Relaxed structures: I4/mmm Bi2O2Se(112) on Cmcm KCuO2(010)

2 cells of Bi2O2Se(112) on 3 of KCuO2(010), with [1-10] along [001]; the film is strained by −1.6% and −3.7% in the plane and +2.7% along its normal. The learned potential PET-MAD placed the film on the substrate, for up to three pairs of terminations. DFT then relaxed up to 6 Å on each side of the interface, with the rest of the substrate held and the rest of the film rigid, and the same atoms of each slab alone.

The interface (36 Bi, 24 Cu, 24 K, 84 O and 18 Se atoms), relaxed in r2SCAN+rVV10:
186
Lattice="0 5.4063 0 -12.9031 0 0 0 0 60.48" pbc="T T F"
K -10.747 1.352 7.81
K -6.446 1.352 7.81
K -2.145 1.352 7.81
O -12.897 0.027 8.725
O -8.596 0.027 8.725
O -4.295 0.027 8.725
O -12.898 2.677 8.726
O -8.597 2.677 8.726
O -4.296 2.677 8.726
Cu -12.901 4.055 9.906
Cu -8.6 4.055 9.906
Cu -4.299 4.055 9.906
Cu -12.901 1.351 9.978
Cu -8.6 1.351 9.978
Cu -4.299 1.351 9.978
O -8.604 2.732 11.158
O -4.303 2.732 11.158
O -0.002 2.732 11.158
O -8.601 5.377 11.159
O -4.3 5.377 11.159
O 0.001 5.377 11.159
K -10.747 4.053 12.244
K -6.446 4.053 12.244
K -2.145 4.053 12.244
K -8.602 1.352 13.409
K -4.301 1.352 13.409
K 0 1.352 13.409
O -10.753 0.025 14.499
O -6.452 0.025 14.499
O -2.151 0.025 14.499
O -10.753 2.678 14.499
O -6.452 2.678 14.499
O -2.151 2.678 14.499
Cu -10.753 4.055 15.693
Cu -6.452 4.055 15.693
Cu -2.151 4.055 15.693
Cu -10.753 1.352 15.752
Cu -6.452 1.352 15.752
Cu -2.151 1.352 15.752
O -10.753 2.729 16.946
O -6.452 2.729 16.946
O -2.151 2.729 16.946
O -10.753 5.381 16.946
O -6.452 5.381 16.946
O -2.151 5.381 16.946
K -8.602 4.055 18.036
K -4.301 4.055 18.036
K 0 4.055 18.036
K -10.753 1.352 19.204
K -6.452 1.352 19.204
K -2.151 1.352 19.204
O -8.602 0.025 20.295
O -4.301 0.025 20.295
O 0 0.025 20.295
O -8.602 2.678 20.295
O -4.301 2.678 20.295
O 0 2.678 20.295
Cu -8.602 1.352 21.548
Cu -4.301 1.352 21.548
Cu 0 1.352 21.548
Cu -8.602 4.055 21.488
Cu -4.301 4.055 21.488
Cu 0 4.055 21.488
O -8.602 2.729 22.741
O -4.301 2.729 22.741
O 0 2.729 22.741
O -8.602 5.381 22.741
O -4.301 5.381 22.741
O 0 5.381 22.741
K -10.753 4.055 23.832
K -6.452 4.055 23.832
K -2.151 4.055 23.832
K -4.391 1.35 24.949
K -12.879 1.349 25.016
K -8.565 1.349 25.052
O -2.198 0.031 25.924
O -2.195 2.661 25.923
O -6.469 0.015 26.122
O -6.469 2.676 26.122
O -10.696 0.007 26.313
O -10.699 2.678 26.313
Cu -2.334 4.049 27.086
Cu -2.277 1.345 27.167
Cu -6.38 4.048 27.316
Cu -6.389 1.345 27.37
Cu -10.688 1.342 27.538
Cu -10.639 4.045 27.526
O -2.343 2.716 28.328
O -2.35 5.381 28.328
O -6.318 2.712 28.553
O -6.317 5.385 28.555
O -10.689 0.027 28.792
O -10.694 2.656 28.793
K -0.242 4.052 29.015
K -4.153 4.035 29.602
K -8.403 4.042 29.696
Bi -11.091 1.342 30.831
Bi -4.886 1.324 31.57
O -9.651 0.024 31.732
O -9.64 2.639 31.725
O -3.223 0 31.925
O -3.221 2.643 31.924
Se -12.81 4.016 31.95
Se -6.359 4.024 32.05
Bi -1.518 1.319 32.641
Bi -8.057 1.325 32.672
Bi -10.319 4.034 33.344
Bi -3.727 4.024 33.573
Se -11.758 1.316 34.342
Se -5.315 1.32 34.337
O -8.568 2.646 34.374
O -2.035 2.638 34.396
O -8.565 5.402 34.373
O -2.033 5.403 34.397
Bi -6.915 4.021 35.171
Bi -0.359 4.019 35.219
Bi -9.194 1.323 36.114
Bi -2.681 1.321 36.134
O -7.498 2.677 36.957
O -1.047 2.677 36.957
Se -10.727 4.019 36.96
Se -4.275 4.019 36.96
O -7.501 5.364 36.956
O -1.049 5.364 36.956
Bi -12.251 1.314 37.777
Bi -5.799 1.314 37.777
Bi -8.108 4.031 38.707
Bi -1.656 4.031 38.707
Se -9.643 1.315 39.532
Se -3.191 1.315 39.532
O -12.868 2.661 39.529
O -6.417 2.661 39.529
O -12.866 5.38 39.53
O -6.414 5.38 39.53
Bi -11.167 4.017 40.35
Bi -4.715 4.017 40.35
Bi -7.024 1.328 41.279
Bi -0.572 1.328 41.279
O -11.782 2.677 42.102
O -5.33 2.677 42.102
Se -8.559 4.019 42.105
Se -2.107 4.019 42.105
O -11.784 5.364 42.102
O -5.333 5.364 42.102
Bi -10.083 1.314 42.922
Bi -3.631 1.314 42.922
Bi -12.391 4.031 43.852
Bi -5.94 4.031 43.852
Se -7.475 1.315 44.678
Se -1.023 1.315 44.678
O -10.7 2.661 44.675
O -4.249 2.661 44.675
O -10.698 5.38 44.675
O -4.246 5.38 44.675
Bi -8.999 4.017 45.495
Bi -2.547 4.017 45.495
Bi -11.307 1.328 46.425
Bi -4.856 1.328 46.425
O -9.614 2.677 47.248
O -3.162 2.677 47.248
O -9.616 5.364 47.247
O -3.165 5.364 47.247
Se -12.842 4.019 47.251
Se -6.391 4.019 47.251
Bi -7.915 1.314 48.068
Bi -1.463 1.314 48.068
Bi -10.202 4.022 49.036
Bi -3.75 4.022 49.036
O -8.566 2.64 49.799
O -2.114 2.64 49.799
O -8.566 5.398 49.8
O -2.114 5.398 49.8
Se -11.784 1.316 49.884
Se -5.333 1.316 49.884
Bi -6.812 4.021 50.691
Bi -0.361 4.021 50.691
Bi -9.007 1.319 51.58
Bi -2.555 1.319 51.58
O -7.385 0.012 52.278
O -0.934 0.012 52.278
O -7.386 2.626 52.284
O -0.935 2.626 52.284
Se -10.728 4.019 52.299
Se -4.277 4.019 52.299
Bi -12.166 1.32 52.681
Bi -5.714 1.32 52.681

The strained slab of I4/mmm Bi2O2Se(112) alone (36 Bi, 36 O and 18 Se atoms), relaxed in r2SCAN+rVV10:
90
Lattice="0 5.4063 0 -12.9031 0 0 0 0 34.56" pbc="T T F"
Bi -11.364 1.314 6.683
Bi -4.912 1.314 6.684
O -9.706 0.003 7.093
O -3.254 0.003 7.094
O -9.705 2.622 7.094
O -3.253 2.622 7.094
Se -12.831 4.015 7.082
Se -6.379 4.015 7.082
Bi -8.085 1.311 7.819
Bi -1.633 1.311 7.819
Bi -10.281 4.016 8.677
Bi -3.83 4.016 8.677
Se -11.774 1.312 9.476
Se -5.323 1.312 9.477
O -8.539 2.634 9.585
O -2.087 2.634 9.585
O -8.538 5.396 9.585
O -2.087 5.396 9.584
Bi -6.899 4.013 10.322
Bi -0.447 4.013 10.322
Bi -9.147 1.314 11.332
Bi -2.695 1.314 11.332
O -7.491 2.669 12.129
O -1.04 2.669 12.129
Se -10.72 4.011 12.131
Se -4.268 4.011 12.131
O -7.494 5.356 12.128
O -1.042 5.356 12.128
Bi -12.243 1.306 12.948
Bi -5.792 1.306 12.948
Bi -8.101 4.023 13.878
Bi -1.649 4.023 13.878
Se -9.636 1.308 14.704
Se -3.184 1.308 14.704
O -12.861 2.653 14.701
O -6.41 2.653 14.701
O -12.858 5.372 14.701
O -6.407 5.372 14.701
Bi -11.159 4.009 15.521
Bi -4.708 4.009 15.521
Bi -7.017 1.32 16.451
Bi -0.565 1.32 16.451
O -11.774 2.669 17.274
O -5.323 2.669 17.274
Se -8.552 4.011 17.277
Se -2.1 4.011 17.277
O -11.777 5.356 17.273
O -5.325 5.356 17.273
Bi -10.075 1.306 18.094
Bi -3.624 1.306 18.094
Bi -12.384 4.023 19.024
Bi -5.933 4.023 19.024
Se -7.468 1.308 19.849
Se -1.016 1.308 19.849
O -10.693 2.653 19.846
O -4.242 2.653 19.846
O -10.69 5.372 19.847
O -4.239 5.372 19.847
Bi -8.991 4.009 20.666
Bi -2.54 4.009 20.666
Bi -11.3 1.32 21.596
Bi -4.848 1.32 21.596
O -9.606 2.669 22.419
O -3.155 2.669 22.419
Se -12.835 4.011 22.422
Se -6.384 4.011 22.422
O -9.609 5.356 22.419
O -3.158 5.356 22.419
Bi -7.907 1.306 23.239
Bi -1.456 1.306 23.239
Bi -10.194 4.014 24.208
Bi -3.743 4.014 24.208
O -8.558 2.632 24.971
O -2.107 2.632 24.971
O -8.559 5.391 24.972
O -2.107 5.391 24.972
Se -11.777 1.308 25.056
Se -5.326 1.308 25.056
Bi -6.805 4.013 25.862
Bi -0.354 4.013 25.862
Bi -9 1.312 26.751
Bi -2.548 1.312 26.751
O -7.378 0.004 27.45
O -0.926 0.004 27.45
O -7.379 2.618 27.456
O -0.928 2.618 27.456
Se -10.721 4.011 27.47
Se -4.269 4.011 27.47
Bi -12.159 1.312 27.852
Bi -5.707 1.312 27.852
